Relaxed point defects in AgCuHgSiS4 (I-4)

Each is one defect in a periodic cell, named by the atoms that it adds and removes. Nearby atoms may have rearranged, and its site needn't be the most stable one. Unless it was free, the lattice is the bulk crystal's, which may come from another functional.

One Cu vacancy (Ag8Cu7Hg8S32Si8), relaxed in r2SCAN:
63
Lattice="-11.1482 0 0 0 -11.1482 0 5.5741 5.5741 10.6574" pbc="T T T"
Cu -2.76 -8.349 0.012
Ag 0 -5.574 0
Cu -8.389 -2.799 0.012
Ag -5.574 0 0
Ag 0 0 0.038
S -3.905 -9.826 1.349
S -7.243 -1.322 1.349
S -9.434 -9.84 1.355
S -7.268 -6.857 1.36
S -1.645 -6.898 1.397
S -3.88 -4.291 1.36
S -9.503 -4.25 1.397
S -1.714 -1.308 1.355
Hg -5.574 -8.336 2.678
Si -8.389 -5.57 2.664
Si -2.759 -5.578 2.664
Hg -5.575 -2.812 2.678
Si -8.347 -0.022 2.654
Si -2.801 0.022 2.654
Hg -0.037 -8.496 2.783
Hg 0.037 -2.653 2.783
S -4.064 -6.67 3.98
S 1.471 -6.701 3.959
S -7.084 -4.478 3.98
S -1.471 -4.448 3.959
S -4.106 -1.11 3.953
S 1.48 -0.974 4
S -1.48 0.974 4
S -7.042 1.11 3.953
Cu -5.574 -5.574 5.329
Cu 0 -5.574 5.322
Ag 2.729 -2.737 5.284
Cu -5.574 0 5.335
Ag -2.729 2.737 5.284
Ag -2.737 -2.729 5.373
Ag 2.737 2.729 5.373
S -6.67 -7.084 6.677
S -1.11 -7.042 6.704
S -4.478 -4.064 6.677
S 1.11 -4.106 6.704
S -6.701 -1.471 6.698
S -0.974 -1.48 6.657
S -4.448 1.471 6.698
S 0.974 1.48 6.657
Hg -2.653 -0.037 7.875
Hg 2.653 0.037 7.875
Hg -2.812 -5.574 7.979
Hg 2.812 -5.575 7.979
Si -5.57 -2.759 7.994
Si -0.022 -2.801 8.003
Si -5.578 2.759 7.994
Si 0.022 2.801 8.003
S -1.322 -3.905 9.309
S 4.291 -3.88 9.297
S 1.308 -1.714 9.302
S -4.25 -1.645 9.26
S 4.25 1.645 9.26
S -1.308 1.714 9.302
S -4.291 3.88 9.297
S 1.322 3.905 9.309
Cu -2.799 -2.76 10.645
Ag 0 0 10.619
Cu 2.799 2.76 10.645
